Relaxed structures: amorphous SiO2/HfO2 with an oxide layer of 50% Ac and 50% Be

Each slab has the added oxide between SiO2 below and HfO2 above. Learned potentials melted, quenched and relaxed it. DFT then relaxed only its middle, for up to 12 steps.

A slab (Ac4Be4Hf24O106Si24), relaxed in r2SCAN:
162
Lattice="10.5 0 0 0 10.5 0 0 0 29" pbc="T T F"
O 4.016 4.548 5.43
O 1.372 5.433 5.549
O 9.2 5.596 5.502
O 5.059 8.904 5.51
O 6.581 5.103 5.636
O 3.246 7.139 5.609
O 7.426 7.683 5.675
O 7.062 10.428 5.748
O 5.934 2.507 5.793
O 8.515 2.015 5.897
O 2.529 9.743 5.888
Si 2.9 5.617 6.017
O 0.161 3.307 6.069
Si 5.436 4.038 6.101
Si 7.759 6.128 6.084
O 0.315 0.647 6.199
Si 0.003 4.905 6.223
Si 3.629 8.592 6.181
Si 6.535 8.962 6.176
Si 7.073 1.446 6.327
Si 9.963 1.967 6.599
Si 1.467 10.311 6.972
O 2.956 5.472 7.642
O 5.168 4.098 7.716
O 7.894 6.068 7.695
O 0.84 8.974 7.691
O 10.377 5.223 7.822
O 3.792 8.636 7.817
O 6.391 8.9 7.815
O 7.075 1.338 7.946
O 2.117 0.875 8.046
O 9.82 1.981 8.219
O 5.305 6.587 8.176
Si 4.356 5.309 8.441
O 4.625 1.343 8.525
Si 5.158 8.145 8.558
Si 9.157 5.873 8.674
Si 6.103 1.543 9.171
O 9.588 7.369 9.152
Si 0.09 8.721 9.184
Si 3.165 1.16 9.27
O 9.721 10.123 9.466
Si 9.951 1.259 9.681
O 8.678 4.807 9.822
O 6.472 2.986 9.874
O 3.97 5.09 9.959
O 3.132 2.548 10.115
O 4.953 8.473 10.102
O 6.496 0.343 10.176
O 1.073 8.302 10.38
O 3.205 10.432 10.353
Si 7.883 3.52 10.498
O 0.738 1.449 10.592
O 8.863 2.223 10.572
Si 3.377 3.922 10.916
Si 4.036 9.317 11.147
O 1.956 4.416 11.497
O 7.234 8.573 11.515
Si 6.674 10.112 11.582
O 5.692 6.263 11.822
O 7.493 4.176 11.961
Ac 1.348 6.649 12.044
O 4.458 3.885 12.13
O 3.402 8.205 12.138
O 5.119 10.07 12.173
Be 5.904 4.693 12.359
Si 6.786 7.312 12.422
O 7.615 0.41 12.55
Be 8.591 5.147 12.635
Ac 0.574 2.528 12.713
Be 4.412 7.107 12.822
O 10.048 4.94 13.026
O 8.037 6.54 13.092
Be 4.044 4.609 13.563
O 3.473 6.139 13.623
O 5.763 7.824 13.632
O 9.196 1.826 13.884
O 2.911 1.195 14.028
O 5.693 4.744 13.969
Si 7.834 1.035 14.055
O 6.346 1.692 14.379
O 2.948 3.924 14.488
Ac 4.697 10.144 14.943
O 7.811 10.161 14.977
Si 2.851 2.411 15.083
Hf 6.052 6.475 15.311
Hf 6.282 3.376 15.641
Ac 9.543 5.934 15.556
O 1.377 2.381 15.791
O 7.415 5.07 15.838
O 4.391 7.602 15.754
Hf 3.137 6.047 15.948
O 1.28 6.973 15.887
O 7.617 7.741 15.895
O 4.172 2.199 16.06
O 8.017 2.549 16.158
O 4.885 5.087 16.314
Si 7.803 9.299 16.363
O 6.398 9.738 17.113
O 9.135 9.592 17.24
O 2.547 4.267 17.441
O 2.391 9.498 17.406
O 9.852 4.25 17.455
Hf 0.899 2.884 17.658
O 6.12 3.114 17.694
O 9.764 6.931 17.785
Hf 1.17 7.877 17.832
O 2.934 6.809 17.888
Hf 4.194 2.842 18.096
Hf 8.126 2.78 18.1
O 9.975 1.665 18.36
O 2.334 1.804 18.552
O 4.655 1.012 18.757
O 7.629 1.082 19.059
Hf 6.135 10.148 19.141
Hf 2.818 10.41 19.081
Hf 9.396 10.362 19.103
Hf 2.578 5.36 19.234
Hf 9.792 5.458 19.171
O 0.902 4.093 19.544
O 8.185 4.205 19.535
O 1.016 6.664 19.508
O 0.803 9.458 19.453
O 4.154 4.092 19.622
O 7.86 9.13 19.668
O 4.381 9.184 19.651
O 2.629 0.002 21.295
O 6.132 0.001 21.292
O 9.629 0.002 21.297
O 2.631 5.25 21.283
O 9.631 5.25 21.282
O 6.133 5.251 21.282
O 2.631 2.721 21.482
O 6.128 2.722 21.483
O 9.629 2.723 21.483
O 2.631 7.976 21.487
O 6.129 7.975 21.486
O 9.63 7.975 21.487
Hf 0.88 3.836 21.764
Hf 4.38 3.835 21.766
Hf 7.879 3.837 21.765
Hf 0.88 9.089 21.779
Hf 4.381 9.088 21.777
Hf 7.88 9.089 21.778
Hf 2.63 1.252 22.877
Hf 6.129 1.25 22.876
Hf 9.628 1.254 22.878
Hf 2.63 6.497 22.869
Hf 6.129 6.498 22.869
Hf 9.629 6.496 22.869
O 0.879 5.202 23.239
O 4.381 5.201 23.239
O 7.882 5.203 23.239
O 0.88 2.398 23.294
O 4.378 2.396 23.297
O 7.878 2.398 23.295
O 0.88 7.642 23.298
O 4.378 7.642 23.299
O 7.878 7.643 23.298
O 0.881 10.456 23.254
O 4.384 10.454 23.251
O 7.878 10.455 23.253

A slab (Ac4Be4Hf24O106Si24), relaxed in r2SCAN:
162
Lattice="10.5 0 0 0 10.5 0 0 0 29" pbc="T T F"
O 6.726 3.791 5.233
O 4.233 2.712 5.303
O 1.91 1.123 5.692
O 9.252 4.657 5.729
Si 5.255 3.833 5.918
O 4.84 5.424 5.897
O 0.233 6.815 6.046
O 0.331 9.541 6.068
Si 3.357 1.663 6.219
Si 7.985 3.82 6.261
O 4.16 0.255 6.447
O 8.543 8.26 6.522
O 8.288 2.269 6.58
Si 10.364 5.351 6.684
Si 10.164 8.204 6.681
Si 1.011 0.326 6.794
O 1.026 4.237 6.827
O 6.202 9.382 6.921
O 4.175 7.852 7.053
Si 4.406 6.244 7.263
Si 4.647 9.438 7.3
O 10.489 1.35 7.499
O 2.946 2.609 7.5
O 5.408 3.419 7.515
Si 7.622 9.087 7.575
O 7.623 4.59 7.651
O 3.037 5.492 7.653
Si 8.918 1.454 7.818
Si 2.288 4.052 7.829
O 8.337 10.475 7.911
O 1.908 10.267 8.018
O 9.9 5.67 8.217
O 10.433 8.205 8.295
Si 6.268 4.406 8.504
O 5.475 5.844 8.471
O 4.267 9.809 8.841
O 7.386 8.302 8.96
O 8.599 2.178 9.215
Si 10.288 6.881 9.223
Si 2.927 0.102 9.269
O 2.006 3.939 9.41
O 3.591 1.474 9.905
O 6.559 3.818 9.942
O 0.979 6.239 10.17
Si 7.381 2.467 10.334
O 9.279 7.225 10.418
Si 7.883 8.104 10.5
O 2.113 9.969 10.491
O 6.231 1.348 10.583
Si 1.388 4.691 10.679
O 0.102 3.734 11.077
Si 4.669 1.5 11.171
O 8.212 9.459 11.225
O 9.885 0.978 11.437
O 6.96 7.104 11.394
Si 9.77 2.525 11.744
O 8.183 2.882 11.696
O 4.215 0.124 12.035
O 2.195 5.025 12.013
Si 2.619 10.178 12.015
O 4.585 2.763 12.123
Be 8.943 10.425 12.075
O 1.872 1.005 12.64
O 2.176 8.84 12.71
Ac 0.754 7.111 12.9
Si 7.05 7.167 13.04
O 10.234 2.583 13.392
O 8.636 7.449 13.541
O 6.09 8.375 13.482
Ac 4.228 4.591 13.617
O 8.741 10.366 13.685
Si 1.238 1.904 13.766
O 6.582 5.81 13.81
O 2.207 3.008 14.369
O 2.704 6.496 14.364
Be 8.943 8.787 14.459
Hf 8.996 1.403 14.905
O 0.024 8.749 14.898
O 6.963 1.739 15.012
Ac 5.567 9.86 15.018
O 0.695 1.041 15.05
O 3.071 9.105 15.1
Si 3.121 7.519 15.516
O 7.864 8.629 15.73
Hf 1.364 9.756 15.972
O 3.798 4.118 16.078
O 4.622 7.433 16.122
Ac 7.76 6.149 16.154
O 6.312 4.157 16.306
Si 6.943 2.679 16.381
O 8.59 3.045 16.409
O 8.992 0.343 16.532
Hf 2.277 2.803 16.455
O 3.072 0.803 16.55
O 1.899 7.558 16.665
Be 8.411 9.438 16.872
O 1.325 4.498 17.046
O 6.017 1.907 17.467
O 0.494 2.09 17.587
O 5.782 9.551 17.712
Hf 4.808 4.488 17.815
O 9.825 5.808 17.813
O 0.696 9.863 17.837
O 6.085 6.114 17.914
O 3.467 2.791 18.123
Hf 4.371 0.662 18.242
Hf 10.151 3.811 18.178
Hf 1.345 6.31 18.177
Hf 4.772 7.637 18.236
O 3.433 6.028 18.343
O 8.538 9.279 18.375
O 3.418 9.213 18.509
Hf 9.641 0.702 18.552
O 8.806 2.819 19.237
O 1.044 7.682 19.649
Hf 1.771 9.593 19.558
Hf 6.916 9.609 19.556
O 2.958 0.962 19.708
O 1.077 4.101 19.684
O 4.692 3.988 19.901
O 5.553 0.549 19.96
O 8.192 0.645 20.022
Hf 2.912 2.981 20.021
O 5.734 7.946 19.955
O 0.394 0.535 20.07
Be 7.993 2.116 20.358
O 1.715 2.411 21.649
O 6.965 2.413 21.648
O 1.711 9.402 21.646
O 6.961 9.407 21.645
O 1.713 5.901 21.65
O 6.964 5.903 21.65
O 4.438 2.404 21.849
O 9.686 2.405 21.843
O 4.435 5.901 21.85
O 9.685 5.904 21.846
O 4.433 9.399 21.843
O 9.684 9.405 21.837
Hf 0.299 0.655 22.129
Hf 5.547 0.651 22.131
Hf 0.302 4.154 22.133
Hf 5.552 4.153 22.137
Hf 0.298 7.654 22.13
Hf 5.547 7.651 22.133
Hf 2.963 2.401 23.236
Hf 8.213 2.403 23.233
Hf 2.962 5.899 23.238
Hf 8.213 5.904 23.235
Hf 2.96 9.397 23.234
Hf 8.212 9.403 23.229
O 1.665 0.655 23.603
O 6.916 0.657 23.602
O 1.668 4.154 23.611
O 6.919 4.157 23.612
O 1.665 7.651 23.605
O 6.917 7.658 23.604
O 4.105 0.646 23.656
O 9.357 0.651 23.654
O 4.111 4.149 23.662
O 9.361 4.152 23.656
O 4.106 7.651 23.66
O 9.358 7.657 23.655

A slab (Ac4Be4Hf24O106Si24), relaxed in r2SCAN:
162
Lattice="10.5 0 0 0 10.5 0 0 0 29" pbc="T T F"
O 2.177 1.953 5.163
O 4.917 3.121 5.425
O 10.025 1.533 5.581
O 7.594 2.522 5.677
O 1.139 9.95 5.683
O 7.888 10.375 5.81
Si 1.027 1.058 5.941
Si 3.613 2.255 5.936
O 4.228 0.771 6.11
Si 8.544 1.323 6.226
O 7.317 7.693 6.207
Si 6.32 3.353 6.262
O 6.665 4.953 6.269
O 0.892 7.412 6.422
O 9.104 5.886 6.543
O 3.289 8.769 6.561
Si 1.653 8.799 6.73
O 0.946 4.78 6.764
Si 7.544 6.204 6.85
Si 7.343 9.203 6.81
Si 0.102 6.146 7.071
Si 4.272 9.977 7.08
O 3.107 3.1 7.236
O 5.803 9.532 7.202
O 1.308 1.248 7.547
O 6.145 2.661 7.74
Si 2.081 4.221 7.771
O 8.712 1.345 7.87
O 3.034 5.487 8.127
O 8.376 9.32 8.09
O 1.35 9.315 8.272
O 7.179 6.339 8.429
O 3.615 0.023 8.465
Si 2.012 0.276 8.658
O 10.498 6.438 8.651
Si 8.544 0.18 8.994
O 1.422 3.686 9.156
O 5.403 4.483 9.223
Si 5.927 2.972 9.345
Si 6.075 5.918 9.538
Si 3.28 6.189 9.582
O 4.741 6.877 9.606
O 7.157 0.395 9.757
O 4.962 1.799 9.895
O 2.086 7.238 10.027
O 9.74 0.263 10.075
Si 0.496 6.755 10.141
O 1.882 0.82 10.156
Si 5.732 0.484 10.548
O 7.037 3.062 10.609
O 4.97 9.638 10.644
Si 1.679 4.214 10.666
O 3.115 5.009 10.724
O 9.964 7.82 10.758
O 6.794 5.784 10.948
O 0.549 5.345 10.989
Si 9.693 0.504 11.682
Si 2.018 1.354 11.681
O 1.828 2.986 11.681
O 6.232 1.018 12.046
O 8.865 1.87 11.991
Si 7.257 2.253 12.022
O 7.542 7.853 12.166
Si 9.142 8.114 12.153
O 0.622 0.789 12.404
Si 6.708 6.45 12.42
O 9.122 9.714 12.394
O 3.123 0.765 12.617
Ac 4.033 8.891 12.654
O 5.216 6.696 12.946
O 9.93 7.233 13.224
O 7.385 2.852 13.557
O 7.511 5.683 13.562
Be 9.099 2.813 13.683
O 9.744 4.174 13.782
Be 9.025 5.554 13.957
Ac 3.342 4.552 14.311
O 2.266 8.23 14.269
O 9.503 1.714 14.692
O 1.508 2.794 14.659
Hf 1.003 0.876 14.806
O 1.213 5.51 14.812
O 5.21 3.28 14.855
Be 0.461 4.072 14.853
O 4.962 8.959 14.859
Hf 0.545 7.377 14.95
O 10.374 9.491 15.06
Si 6.693 2.933 15.154
O 9.197 6.244 15.396
Ac 6.613 7.259 15.705
O 2.667 0.149 15.772
O 3.663 6.578 15.786
O 7.719 3.955 15.968
Hf 3.372 8.73 15.986
O 6.996 1.666 16.142
Be 8.986 4.99 16.282
O 10.251 3.917 16.441
Hf 9.058 2.127 16.649
O 0.362 1.045 16.768
O 3.334 4.028 16.786
O 1.241 8.249 16.874
O 8.454 8.287 17.138
Hf 10.017 9.629 17.05
O 5.764 5.474 17.217
O 4.816 8.044 17.447
Hf 3.756 5.745 17.551
O 8.538 0.415 17.659
Ac 3.157 1.786 17.729
O 8.77 5.378 17.81
O 1.699 5.997 17.962
O 5.016 0.185 18.322
Hf 0.243 4.742 18.291
Hf 7.038 4.537 18.362
Hf 6.791 0.969 18.585
O 8.348 2.842 18.596
O 5.551 2.846 18.701
O 1.391 3.134 18.76
Hf 1.502 7.867 18.998
O 10.285 9.069 18.998
O 2.852 9.373 18.957
Hf 8.415 8.026 19.145
Hf 4.775 8.799 19.25
O 7.024 6.488 19.39
O 10.287 6.604 19.45
O 3.512 6.867 19.439
O 6.917 9.378 19.36
O 3.401 4.275 20.251
O 10.318 4.263 20.302
O 6.885 4.168 20.409
O 6.961 1.564 20.547
O 3.353 1.787 20.561
O 10.337 1.811 20.673
Hf 8.695 3.089 20.825
Hf 1.627 3.176 20.798
Hf 5.033 3.195 20.771
O 1.601 7.626 21.192
O 5.103 7.625 21.186
O 8.615 7.622 21.191
Hf 3.373 6.091 21.389
Hf 6.877 6.089 21.388
Hf 10.373 6.088 21.39
O 1.622 5.102 21.887
O 5.123 5.105 21.886
O 8.621 5.098 21.896
O 1.606 10.196 21.868
O 5.111 10.197 21.857
O 8.606 10.192 21.871
Hf 3.353 0.797 22.406
Hf 6.854 0.796 22.417
Hf 10.351 0.794 22.416
O 1.611 2.132 22.571
O 5.11 2.132 22.573
O 8.612 2.128 22.589
Hf 1.608 8.528 22.997
Hf 5.109 8.533 22.992
Hf 8.612 8.525 22.999
O 3.362 7.278 23.129
O 6.862 7.28 23.127
O 10.363 7.274 23.136
O 3.364 9.719 23.709
O 6.852 9.717 23.717
O 10.358 9.714 23.717

A slab (Ac4Be4Hf24O106Si24), relaxed in r2SCAN:
162
Lattice="10.5 0 0 0 10.5 0 0 0 29" pbc="T T F"
O 7.251 0.693 5.423
O 4.544 0.043 5.506
O 0.292 7.362 5.454
O 9.718 9.804 5.538
O 3.735 7.748 5.648
O 1.915 9.595 5.578
O 5.562 2.706 5.896
O 0.119 4.393 5.871
Si 0.486 8.895 6.023
Si 3.477 9.357 6.029
Si 5.759 1.071 6.06
Si 8.717 0.44 6.155
O 9.642 1.796 6.153
O 4.323 5.068 6.153
Si 0.344 5.976 6.35
Si 3.5 6.407 6.61
Si 5.507 4.121 6.768
O 1.92 6.02 6.828
Si 10.071 3.192 6.865
O 6.832 5.11 6.9
O 9.479 6.137 7.28
O 8.721 3.647 7.63
O 8.28 10.356 7.626
O 5.866 0.78 7.656
O 0.529 8.757 7.657
O 3.595 9.379 7.657
Si 8.234 5.179 7.767
O 4.152 6.838 8.037
O 6.113 8.684 8.042
O 0.654 3.058 8.082
O 5.189 3.599 8.276
Si 6.819 10.139 8.309
Si 4.563 8.34 8.461
O 0.574 0.648 8.653
Si 0.458 9.596 9.029
O 8.147 5.557 9.316
Si 0.698 2.116 9.383
Si 5.213 3.661 9.868
O 6.98 10.159 9.883
O 4.299 8.68 10.012
O 9.605 9.543 9.996
O 1.661 9.063 10.056
O 2.076 1.928 10.217
O 5.843 5.065 10.319
O 10.203 2.913 10.407
O 3.755 3.804 10.455
O 5.971 2.376 10.561
Si 7.383 5.263 10.691
Si 8.307 10.119 10.797
Si 3.014 8.946 10.974
O 8.344 1.18 11.27
Si 2.675 3 11.273
O 7.823 3.868 11.421
O 7.469 6.597 11.535
Si 7.255 2.345 11.575
O 1.596 4.067 11.757
Si 0.071 3.49 11.928
O 3.214 10.279 11.886
O 7.962 9.15 12.039
O 3.102 7.721 12.054
O 3.29 2.283 12.613
Si 7.321 7.776 12.598
O 9.839 4.649 12.729
O 0.158 2.112 12.782
O 5.739 8.047 13.028
O 6.843 2.086 13.136
Si 3.239 0.727 13.203
Si 4.177 7.376 13.271
O 4.33 5.814 13.514
O 8.194 7.254 13.834
O 1.878 0.506 14.097
O 4.463 0.671 14.2
O 3.641 8.208 14.579
Hf 0.353 1.84 14.693
Si 7.314 2.47 14.656
O 8.92 2.574 14.833
Ac 4.252 3.91 14.828
Ac 8.904 5.174 14.769
O 6.739 3.963 14.93
O 8.093 9.495 15.018
O 1.423 3.411 15.296
Be 8.345 7.981 15.265
Ac 1.343 8.893 15.375
Ac 5.678 9.514 15.44
O 10.275 0.25 15.758
O 6.691 1.483 15.779
O 9.831 7.333 15.971
Be 8.822 10.339 16.012
O 2.86 5.479 16.206
O 7.2 7.354 16.177
Be 1.665 4.549 16.256
O 4.426 2.771 17.27
O 2.089 10.159 17.423
O 8.085 10.337 17.427
O 0.781 4.85 17.488
O 4.897 7.973 17.543
O 5.079 5.408 17.601
O 1.544 7.582 17.615
O 4.994 0.233 17.715
O 8.426 5.468 17.687
Hf 6.825 1.464 17.839
Hf 3.366 6.638 17.825
Hf 6.636 6.65 17.89
Hf 10.224 6.569 17.855
O 8.698 2.327 18.017
Hf 3.098 1.41 18.064
O 1.186 2.155 18.065
Be 10.161 1.792 18.73
O 10.033 8.273 18.97
O 6.546 2.995 19.076
Hf 4.835 4.042 19.091
Hf 1.544 9.213 19.105
Hf 8.428 4.03 19.224
O 6.867 8.247 19.153
Hf 4.976 9.319 19.174
Hf 8.497 9.55 19.229
Hf 1.315 3.878 19.263
O 3.101 5.426 19.433
O 3.249 8.165 19.412
O 10.172 0.321 19.529
O 3.162 2.879 19.522
O 6.743 0.289 19.636
O 3.187 0.174 19.682
O 6.683 5.435 19.663
O 10.191 5.516 19.666
O 10.136 2.979 19.82
O 1.433 4.342 21.3
O 4.932 4.34 21.298
O 8.429 4.343 21.301
O 1.434 9.593 21.297
O 4.931 9.589 21.299
O 8.43 9.592 21.296
O 1.433 1.619 21.493
O 4.931 1.616 21.493
O 8.431 1.618 21.492
O 1.431 6.867 21.491
O 4.931 6.864 21.493
O 8.431 6.867 21.492
Hf 3.181 0.502 21.784
Hf 6.681 0.502 21.783
Hf 10.181 0.504 21.78
Hf 3.18 5.751 21.781
Hf 6.68 5.751 21.784
Hf 10.18 5.753 21.784
Hf 1.433 3.087 22.884
Hf 4.932 3.086 22.882
Hf 8.431 3.087 22.883
Hf 1.432 8.338 22.88
Hf 4.932 8.335 22.882
Hf 8.431 8.338 22.88
O 10.18 9.63 23.249
O 3.181 1.937 23.31
O 6.682 1.937 23.309
O 10.181 1.939 23.308
O 3.182 4.378 23.255
O 6.679 4.378 23.256
O 10.181 4.381 23.256
O 3.18 7.187 23.306
O 6.681 7.187 23.308
O 10.181 7.19 23.308
O 3.181 9.628 23.256
O 6.682 9.628 23.255

A slab (Ac4Be4Hf24O106Si24), relaxed in r2SCAN:
162
Lattice="10.5 0 0 0 10.5 0 0 0 29" pbc="T T F"
O 6.674 5.241 5.344
O 9.338 4.465 5.485
O 5.724 2.921 5.589
O 8.583 6.984 5.574
O 5.652 0.36 5.718
O 3.814 4.537 5.8
O 0.122 8.522 5.816
O 7.84 9.416 5.812
O 0.932 2.723 5.861
Si 5.435 4.437 6.043
Si 8.158 5.497 5.974
O 5.369 8.294 5.964
O 1.144 0.239 6.059
O 3.397 1.702 6.152
O 3.029 6.829 6.181
Si 9.041 8.372 6.23
Si 5.002 1.686 6.335
Si 0.051 3.935 6.439
Si 6.322 9.556 6.378
Si 1.845 1.586 6.561
O 1.177 5.092 6.661
O 2.973 9.179 6.706
Si 1.333 9.261 6.663
Si 2.759 5.348 6.762
Si 4.019 7.942 6.796
O 5.596 4.886 7.605
O 8.157 5.403 7.601
O 9.838 3.473 7.833
O 5.412 1.902 7.88
O 8.956 8.503 7.852
O 6.14 9.698 7.996
O 1.737 1.59 8.181
O 4.577 7.365 8.233
O 0.969 8.95 8.219
O 3.217 5.222 8.345
Si 8.679 4.283 8.652
Si 4.744 5.787 8.658
O 9.903 0.354 8.914
Si 9.995 9.21 8.864
O 7.448 3.324 9.11
Si 6.235 2.289 9.199
Si 0.764 1.177 9.435
Si 5.918 9.985 9.599
O 6.67 0.898 9.88
O 9.354 4.993 9.902
O 4.315 10.018 9.887
O 5.141 2.981 10.144
O 1.656 0.029 10.196
O 5.022 5.579 10.216
O 9.813 8.606 10.335
O 0.488 2.406 10.401
O 6.606 9.045 10.741
Si 3.085 10.368 10.895
Si 5.108 4.232 11.125
Ac 0.606 4.507 11.278
O 3.425 1.259 11.615
Si 9.984 8.815 11.913
O 3.779 3.901 12.016
O 6.617 6.843 11.993
O 2.901 9.175 11.98
O 6.412 4.299 12.071
Si 6.89 8.424 12.219
O 0.653 7.673 12.358
O 8.822 5.324 12.644
O 8.515 8.461 12.61
Si 3.701 2.39 12.713
Si 7.228 5.536 12.71
O 10.382 10.136 12.702
Si 2.201 8.037 12.897
O 3.221 6.833 13.099
O 6.048 8.958 13.515
O 4.991 1.992 13.554
O 2.327 2.548 13.589
O 0.643 5.11 13.756
Be 9.751 5.727 13.759
O 6.822 5.764 14.284
O 1.973 8.649 14.416
Ac 4.712 7.168 14.934
Ac 10.11 9.544 14.96
Si 2.114 2.137 15.145
Be 2.599 9.852 15.123
O 1.67 0.57 15.212
Ac 5.758 0.614 15.249
O 9.411 6.301 15.153
Be 7.845 6.336 15.28
Hf 0.874 5.081 15.705
O 1.011 3.124 15.794
O 3.529 2.341 15.922
O 3.857 9.698 15.954
O 7.939 10.023 15.982
O 2.653 5.828 16.173
O 7.213 6.848 16.557
O 10.333 0.282 17.453
O 10.318 5.192 17.469
O 5.004 1.04 17.733
O 4.547 7.778 17.727
O 4.764 4.551 17.792
O 2.032 8.072 17.765
O 9.538 8.058 17.799
Hf 3.649 2.756 17.895
Hf 8.508 6.192 17.9
Hf 8.529 9.958 17.875
Hf 3.236 9.75 18.087
O 7.873 1.356 18.248
O 7.844 4.247 18.178
Hf 3.169 6.185 18.15
O 2.347 1.205 18.286
O 2.207 4.093 18.449
Be 8.262 2.813 18.856
O 6.915 9.557 19.069
Hf 0.549 0.849 19.206
Hf 0.546 8.051 19.244
Hf 6.082 4.512 19.343
Hf 0.486 4.638 19.309
O 7.018 6.418 19.304
Hf 5.717 7.945 19.343
Hf 6.137 1.07 19.383
O 9.926 2.766 19.548
O 1.696 6.323 19.531
O 1.724 9.708 19.559
O 4.587 2.701 19.736
O 4.438 9.685 19.72
O 4.479 6.218 19.808
O 9.684 6.247 19.768
O 9.69 9.809 19.786
O 7.086 2.808 19.961
O 0.383 1.001 21.426
O 5.632 0.992 21.421
O 0.377 4.509 21.423
O 5.626 4.495 21.416
O 0.385 8.015 21.433
O 5.633 7.991 21.424
O 3.102 0.999 21.618
O 8.352 0.999 21.622
O 3.096 4.498 21.609
O 8.349 4.505 21.616
O 3.103 8.001 21.621
O 8.355 8.004 21.628
Hf 4.213 2.749 21.898
Hf 9.462 2.754 21.903
Hf 4.217 6.248 21.899
Hf 9.467 6.253 21.912
Hf 4.218 9.749 21.905
Hf 9.471 9.754 21.917
Hf 1.629 1.002 23.011
Hf 6.878 0.997 23.009
Hf 1.629 4.502 23.006
Hf 6.874 4.498 23.004
Hf 1.635 8.004 23.016
Hf 6.88 7.996 23.012
O 5.577 2.749 23.375
O 8.02 2.75 23.428
O 0.328 2.761 23.377
O 2.772 2.753 23.428
O 2.779 6.248 23.427
O 5.582 6.241 23.378
O 8.024 6.247 23.437
O 0.336 6.258 23.386
O 5.583 9.745 23.382
O 0.334 9.761 23.397
O 2.778 9.754 23.433
O 8.024 9.75 23.439

A slab (Ac4Be4Hf24O106Si24), relaxed in r2SCAN:
162
Lattice="10.5 0 0 0 10.5 0 0 0 29" pbc="T T F"
O 9.456 5.36 5.435
O 4.896 7.964 5.431
O 6.75 5.894 5.457
O 4.37 0.25 5.732
O 0.571 7.324 5.732
O 1.628 4.806 5.818
O 2.514 9.02 5.833
O 4.18 5.397 5.889
Si 5.356 6.507 6.05
O 6.089 2.103 6.198
O 3.513 2.834 6.177
Si 0.357 5.767 6.171
Si 4.083 9.208 6.156
O 0.042 10.028 6.186
Si 8.049 5.33 6.262
Si 1.043 8.726 6.392
Si 4.574 1.642 6.55
Si 3.06 4.377 6.49
O 7.927 3.803 6.771
O 8.487 1.21 6.967
Si 7.349 2.369 7.179
Si 9.803 0.37 7.39
O 8.207 6.273 7.583
O 5.62 6.753 7.633
O 4.476 9.098 7.736
O 0.142 5.611 7.792
O 1.114 8.47 7.984
O 0.369 1.413 8.094
O 2.906 4.525 8.114
O 4.504 1.344 8.154
O 9.441 9.755 8.518
Si 4.758 7.742 8.57
O 6.78 2.412 8.715
Si 9.351 6.058 8.697
O 3.315 7.041 8.737
Si 0.017 8.71 9.142
Si 5.666 1.309 9.216
O 6.717 0.059 9.345
Si 2.99 5.575 9.384
O 9.545 7.468 9.463
Si 0.26 1.752 9.689
O 0.174 3.278 9.951
O 8.844 5.278 10.008
O 5.585 8.078 9.973
O 9.205 1.15 10.139
O 4.305 5.165 10.267
O 1.721 5.821 10.372
Si 7.86 0.333 10.462
O 0.77 9.062 10.483
O 4.889 1.433 10.605
O 1.254 1.017 10.746
Be 8.88 6.54 11.049
O 7.917 9.322 11.151
Si 6.571 8.167 11.262
O 7.249 1.337 11.628
Ac 8.98 3.444 11.646
O 7.405 6.827 11.566
O 5.849 3.528 11.654
Si 1.019 10.176 11.679
Si 4.627 4.609 11.763
Si 5.701 1.918 11.924
Si 1.005 5.937 11.859
O 10.114 6.739 11.929
O 3.277 4.085 12.413
O 0.69 4.438 12.391
O 10.082 10.261 12.47
Be 8.824 9.481 12.554
Be 1.891 3.474 12.655
O 5.92 8.621 12.671
O 2.061 9.719 12.767
O 5.135 5.723 12.862
O 1.993 6.675 12.957
Be 6.841 5.877 13.106
O 7.874 4.732 13.227
O 5.153 1.474 13.292
O 1.599 2.407 13.67
O 8.285 8.976 13.829
Si 6.813 8.362 14.09
Hf 3.371 6.017 14.188
O 6.892 6.785 14.404
Ac 0.813 8.633 14.6
O 2.497 4.548 15.03
Si 1.614 3.121 15.112
O 6.018 9.064 15.295
Ac 4.841 0.904 15.513
Ac 8.73 4.894 15.47
O 2.943 7.425 15.488
O 0.156 3.442 15.705
O 9.92 7.105 15.77
O 6.569 2.647 16.016
O 2.602 2.207 16.071
Hf 6.091 8.468 17.302
O 1.069 8.905 17.305
O 4.201 9.393 17.308
O 6.371 0.128 17.483
O 8.28 6.038 17.576
O 8.102 8.659 17.563
O 1.22 6.394 17.731
O 4.769 6.803 17.667
Hf 9.825 7.497 17.739
Hf 2.828 7.798 17.733
O 0.782 1.142 17.786
O 8.684 1.073 17.754
O 4.513 1.742 17.942
Hf 6.833 2.204 17.857
Hf 2.549 2.356 18.083
Si 9.943 2.082 18.397
O 8.699 3.307 18.406
O 0.645 3.333 18.702
O 6.205 4.03 18.717
O 3.116 4.169 18.675
Hf 8.012 10.097 19.103
Hf 4.674 10.493 19.115
Hf 7.992 5.069 19.244
Hf 1.306 5.169 19.245
Hf 4.758 5.407 19.171
Hf 1.046 10.122 19.18
O 6.152 9.028 19.298
O 9.851 9.035 19.317
O 2.797 9.104 19.305
O 9.895 6.112 19.602
O 2.768 1.109 19.674
O 6.486 1.128 19.742
O 2.951 6.458 19.672
O 9.923 1.188 19.804
O 6.468 6.331 19.769
O 1.152 5.181 21.349
O 1.152 10.431 21.349
O 4.659 5.182 21.351
O 8.153 5.179 21.353
O 4.662 10.431 21.351
O 8.153 10.43 21.354
O 1.151 2.455 21.542
O 4.654 2.456 21.544
O 8.151 2.454 21.55
O 1.154 7.706 21.541
O 4.656 7.706 21.545
O 8.154 7.705 21.547
Hf 2.904 1.342 21.833
Hf 6.403 1.339 21.838
Hf 9.901 1.34 21.836
Hf 2.904 6.592 21.833
Hf 6.405 6.589 21.837
Hf 9.903 6.591 21.835
Hf 1.153 3.926 22.931
Hf 4.654 3.926 22.933
Hf 8.152 3.925 22.936
Hf 1.155 9.176 22.932
Hf 4.657 9.176 22.934
Hf 8.155 9.175 22.936
O 2.902 5.218 23.303
O 6.403 5.216 23.31
O 9.902 5.218 23.307
O 2.905 10.468 23.302
O 6.404 10.466 23.312
O 9.904 10.468 23.308
O 2.901 2.778 23.357
O 6.4 2.775 23.364
O 9.904 2.777 23.361
O 2.904 8.028 23.358
O 6.405 8.025 23.363
O 9.907 8.027 23.359
